Relaxed structures: AuAl2 with Pt on 1 of 7 Au sites and Pb on 3 of 14 Al sites

The cell and atoms relaxed within their starting symmetry. The learned potential PET-MAD chose the sites of any additives.

The crystal (Al11Au6Pb3Pt), relaxed in r2SCAN:
21
Lattice="7.6138 -0.0107 -0.0061 -1.2795 7.4975 -0.0306 -1.2727 -1.5283 7.3617" pbc="T T T"
Al 6.334 2.257 0.24
Al 3.736 7.068 0.696
Au 3.758 1.822 0.941
Al 2.547 4.373 1.198
Al 1.346 1.501 1.668
Au 0.183 3.782 1.863
Pb -1.232 6.264 2.324
Pb 4.99 3.427 2.896
Au 3.604 5.924 3.143
Al 3.738 0.662 3.422
Al 1.338 5.29 4.061
Au 1.444 0.099 4.379
Pb 0.033 2.504 4.444
Al 6.222 -0.235 5.006
Au 4.921 2.058 5.442
Al 3.708 4.472 5.59
Al 2.506 1.74 6.158
Pt 1.323 4.09 6.367
Al 1.299 -1.217 6.568
Al -1.203 3.653 7.012
Au 6.364 -1.489 7.188
